Relaxed crystal structures

MnSbSe2Cl (C2/m), relaxed in r2SCAN+rVV10:
{"group": "C2/m", "cell": {"a": 12.918, "b": 3.891, "c": 9.779, "beta": 92.42}, "sites": [["Mn", "2a", 0, 0, 0], ["Mn", "2c", 0, 0, 0.5], ["Sb", "4i", 0.2819, 0, 0.3031], ["Se", "4i", 0.0786, 0, 0.7504], ["Se", "4i", 0.3633, 0, 0.5537], ["Cl", "4i", 0.3805, 0, 0.9279]]}

CdMnSe2 (P-4m2), relaxed in r2SCAN+rVV10:
{"group": "P-4m2", "cell": {"a": 4.215, "c": 5.947}, "sites": [["Mn", "1a", 0, 0, 0], ["Cd", "1c", 0.5, 0.5, 0.5], ["Se", "2g", 0, 0.5, 0.2332]]}

KMn2AsSe (I4mm), relaxed in r2SCAN+rVV10:
{"group": "I4mm", "cell": {"a": 4.129, "c": 13.83}, "sites": [["K", "2a", 0, 0, 0], ["Mn", "4b", 0, 0.5, 0.2584], ["As", "2a", 0, 0, 0.3619], ["Se", "2a", 0, 0, 0.6479]]}

KMn2SbSe (I4mm), relaxed in r2SCAN+rVV10:
{"group": "I4mm", "cell": {"a": 4.25, "c": 14.37}, "sites": [["K", "2a", 0, 0, 0], ["Mn", "4b", 0, 0.5, 0.2433], ["Sb", "2a", 0, 0, 0.3584], ["Se", "2a", 0, 0, 0.6406]]}

Pb4MnSe5 (R-3m), relaxed in r2SCAN+rVV10:
{"group": "R-3m", "cell": {"a": 4.226, "c": 52.395}, "sites": [["Mn", "3a", 0, 0, 0], ["Pb", "6c", 0, 0, 0.3956], ["Pb", "6c", 0, 0, 0.2015], ["Se", "6c", 0, 0, 0.3069], ["Se", "6c", 0, 0, 0.097], ["Se", "3b", 0, 0, 0.5]]}

MnGe3Se4 (R3m), relaxed in r2SCAN+rVV10:
{"group": "R3m", "cell": {"a": 7.812, "c": 9.844}, "sites": [["Mn", "3a", 0, 0, 0.005], ["Ge", "9b", 0.5004, 0.4996, 0.0233], ["Se", "9b", 0.4977, 0.5023, 0.4972], ["Se", "3a", 0, 0, 0.495]]}

Mn2TlAsSe (I4mm), relaxed in r2SCAN+rVV10:
{"group": "I4mm", "cell": {"a": 4.113, "c": 13.868}, "sites": [["Tl", "2a", 0, 0, 0], ["Mn", "4b", 0, 0.5, 0.2725], ["As", "2a", 0, 0, 0.3781], ["Se", "2a", 0, 0, 0.6654]]}

NaMn2SbSe (I4mm), relaxed in r2SCAN+rVV10:
{"group": "I4mm", "cell": {"a": 4.2, "c": 13.986}, "sites": [["Na", "2a", 0, 0, 0], ["Mn", "4b", 0, 0.5, 0.272], ["Sb", "2a", 0, 0, 0.3936], ["Se", "2a", 0, 0, 0.6674]]}

KMn4SbSe3 (I4mm), relaxed in r2SCAN+rVV10:
{"group": "I4mm", "cell": {"a": 4.261, "c": 24.289}, "sites": [["K", "2a", 0, 0, 0], ["Mn", "4b", 0, 0.5, 0.1443], ["Mn", "4b", 0, 0.5, 0.3459], ["Sb", "2a", 0, 0, 0.5751], ["Se", "2a", 0, 0, 0.2015], ["Se", "2a", 0, 0, 0.7915], ["Se", "2a", 0, 0, 0.4053]]}

KMn2SbSe (Cmcm), relaxed in r2SCAN+rVV10:
{"group": "Cmcm", "cell": {"a": 6.027, "b": 14.53, "c": 6.023}, "sites": [["K", "4c", 0, 0.7498, 0.25], ["Mn", "8e", 0.2462, 0, 0], ["Sb", "4c", 0, 0.118, 0.25], ["Se", "4c", 0, 0.4039, 0.25]]}

KMn2SbSe (C2/m), relaxed in r2SCAN+rVV10:
{"group": "C2/m", "cell": {"a": 15.137, "b": 4.266, "c": 8.505, "beta": 106.4}, "sites": [["K", "2a", 0, 0, 0], ["K", "2c", 0, 0, 0.5], ["Mn", "4i", 0.2463, 0, 0.8775], ["Mn", "4i", 0.2539, 0, 0.3718], ["Sb", "4i", 0.3689, 0, 0.1831], ["Se", "4i", 0.3456, 0, 0.6729]]}
